Relaxed structures from a DFT study of gaseous PhCF3; name: trifluoromethylbenzene

They can include metastable forms and fragments. An ion may have rearranged or come apart. Learned potentials proposed many of the starting structures.

The neutral form of the molecule with SMILES FC(F)(F)c1ccccc1 (7 C, 3 F and 5 H atoms, singlet), relaxed in ωB97X-D3(BJ):
15
pbc="F F F"
F -2.777 0.95 -0.495
C -2.186 -0.084 0.141
F -2.705 -1.217 -0.372
F -2.582 -0.02 1.433
C -0.681 -0.034 0.019
C -0.028 1.194 0.167
C 1.363 1.249 0.096
C 2.099 0.081 -0.122
C 1.443 -1.142 -0.271
C 0.051 -1.203 -0.199
H -0.61 2.104 0.333
H 1.875 2.208 0.21
H 3.19 0.126 -0.178
H 2.018 -2.055 -0.444
H -0.468 -2.157 -0.316

The cation of the molecule with SMILES FC(F)(F)c1ccccc1 (7 C, 3 F and 5 H atoms, charge +1, doublet), relaxed in ωB97X-D3(BJ):
15
pbc="F F F"
F -2.887 0.571 0.115
C -2.07 -0.221 0.821
F -2.525 -1.471 0.773
F -2.069 0.198 2.093
C -0.657 -0.125 0.253
C -0.019 1.155 0.246
C 1.304 1.326 -0.276
C 1.975 0.24 -0.779
C 1.336 -1.034 -0.771
C 0.008 -1.211 -0.248
H -0.555 2.022 0.649
H 1.758 2.321 -0.264
H 2.986 0.335 -1.185
H 1.866 -1.905 -1.172
H -0.452 -2.202 -0.257

The neutral form of the molecule with SMILES F[C](F)c1ccccc1 (7 C, 2 F and 5 H atoms, doublet), relaxed in ωB97X-D3(BJ):
14
pbc="F F F"
F 3.033 -0.777 0.754
C 2.268 0.164 0.221
F 2.978 1.215 -0.163
C 0.88 0.063 0.084
C 0.129 1.123 -0.506
C -1.247 1.01 -0.632
C -1.918 -0.139 -0.186
C -1.188 -1.186 0.395
C 0.189 -1.101 0.533
H 0.646 2.019 -0.855
H -1.813 1.828 -1.086
H -3.004 -0.217 -0.29
H -1.707 -2.083 0.744
H 0.753 -1.919 0.986

The cation of the molecule with SMILES F[C](F)c1ccccc1 (7 C, 2 F and 5 H atoms, charge +1, singlet), relaxed in ωB97X-D3(BJ):
14
pbc="F F F"
F 2.914 -0.699 0.984
C 2.139 0.272 0.694
F 2.693 1.411 0.84
C 0.823 0.105 0.264
C 0.03 1.254 -0.035
C -1.273 1.074 -0.455
C -1.789 -0.227 -0.579
C -1.016 -1.365 -0.288
C 0.289 -1.213 0.134
H 0.451 2.257 0.069
H -1.9 1.938 -0.689
H -2.823 -0.359 -0.912
H -1.447 -2.363 -0.395
H 0.908 -2.084 0.366

The anion of the molecule with SMILES F[C](F)c1ccccc1 (7 C, 2 F and 5 H atoms, charge -1, singlet), relaxed in ωB97X-D3(BJ):
14
pbc="F F F"
F 2.787 1.363 0.636
C 2.364 0.077 0.209
F 2.801 -0.781 1.252
C 0.919 0.032 0.088
C 0.174 1.156 -0.362
C -1.194 1.069 -0.606
C -1.894 -0.131 -0.409
C -1.177 -1.243 0.058
C 0.191 -1.169 0.307
H 0.701 2.1 -0.522
H -1.732 1.959 -0.954
H -2.969 -0.196 -0.606
H -1.702 -2.19 0.239
H 0.731 -2.047 0.671

The neutral form of the molecule with SMILES FC(F)(F)c1[c]cccc1 (7 C, 3 F and 4 H atoms, doublet), relaxed in ωB97X-D3(BJ):
14
pbc="F F F"
F 2.522 -1.602 0.586
C 2.221 -0.349 0.19
F 2.889 -0.129 -0.96
F 2.723 0.495 1.112
C 0.731 -0.165 0.011
C 0.032 -0.909 -0.921
C -1.318 -0.824 -1.167
C -2.036 0.104 -0.395
C -1.382 0.882 0.563
C -0.005 0.754 0.77
H -1.816 -1.44 -1.921
H -3.114 0.215 -0.547
H -1.95 1.601 1.159
H 0.503 1.366 1.52

The cation of the molecule with SMILES FC(F)(F)c1[c]cccc1 (7 C, 3 F and 4 H atoms, charge +1, singlet), relaxed in ωB97X-D3(BJ):
14
pbc="F F F"
F 2.519 -1.604 0.638
C 2.293 -0.368 0.2
F 2.894 -0.2 -0.975
F 2.765 0.509 1.076
C 0.781 -0.159 0.029
C -0.088 -0.745 -0.797
C -1.343 -0.842 -1.214
C -2.044 0.109 -0.404
C -1.392 0.88 0.559
C -0.016 0.755 0.776
H -1.803 -1.469 -1.982
H -3.121 0.193 -0.587
H -1.965 1.594 1.155
H 0.522 1.349 1.524

The anion of the molecule with SMILES FC(F)(F)c1[c]cccc1 (7 C, 3 F and 4 H atoms, charge -1, singlet), relaxed in ωB97X-D3(BJ):
14
pbc="F F F"
F 2.564 -1.564 0.575
C 2.177 -0.319 0.196
F 2.918 -0.019 -0.902
F 2.654 0.514 1.179
C 0.688 -0.191 -0.029
C 0.123 -1.023 -1.024
C -1.276 -0.821 -1.154
C -2.024 0.089 -0.397
C -1.395 0.881 0.573
C -0.019 0.737 0.758
H -1.833 -1.413 -1.901
H -3.106 0.187 -0.559
H -1.965 1.598 1.175
H 0.494 1.345 1.51
